Relaxed crystal structures

La2CoC (Immm), relaxed in r2SCAN+rVV10:
{"group": "Immm", "cell": {"a": 3.621, "b": 3.766, "c": 14.248}, "sites": [["La", "4i", 0, 0, 0.3756], ["Co", "2a", 0, 0, 0], ["C", "2b", 0, 0.5, 0.5]]}

NbSe5 (P-1), relaxed in r2SCAN+rVV10:
{"group": "P-1", "cell": {"a": 7.036, "b": 6.663, "c": 7.428, "alpha": 102.94, "beta": 104.33, "gamma": 106.46}, "sites": [["Nb", "2i", 0.8373, 0.0766, 0.0482], ["Se", "2i", 0.2421, 0.2775, 0.2396], ["Se", "2i", 0.0719, -0.0781, 0.2711], ["Se", "2i", 0.7728, 0.4591, 0.1247], ["Se", "2i", 0.5295, 0.9053, 0.1821], ["Se", "2i", 0.7738, 0.2848, 0.3739]]}

CrGeTe3 (R-3), relaxed in r2SCAN:
{"group": "R-3", "cell": {"a": 6.905, "c": 21.683}, "sites": [["Cr", "6c", 0, 0, 0.1662], ["Ge", "6c", 0, 0, 0.4451], ["Te", "18f", -0.0017, 0.3668, 0.5797]]}

NaUCl6 (R3), relaxed in r2SCAN+rVV10:
{"group": "R3", "cell": {"a": 6.77, "c": 17.489}, "sites": [["U", "3a", 0, 0, 0], ["Na", "3a", 0, 0, 0.6718], ["Cl", "9b", 0.301, -0.0105, 0.083], ["Cl", "9b", 0.3114, 0.3004, 0.917]]}

Mn2RhTe6 (C2/m), relaxed in r2SCAN+rVV10:
{"group": "C2/m", "cell": {"a": 20.615, "b": 3.965, "c": 5.644, "beta": 90.18}, "sites": [["Rh", "2a", 0, 0, 0], ["Mn", "4i", 0.3331, 0, -0.0007], ["Te", "4i", 0.1089, 0, 0.2487], ["Te", "4i", 0.4469, 0, 0.2467], ["Te", "4i", 0.7789, 0, 0.256]]}
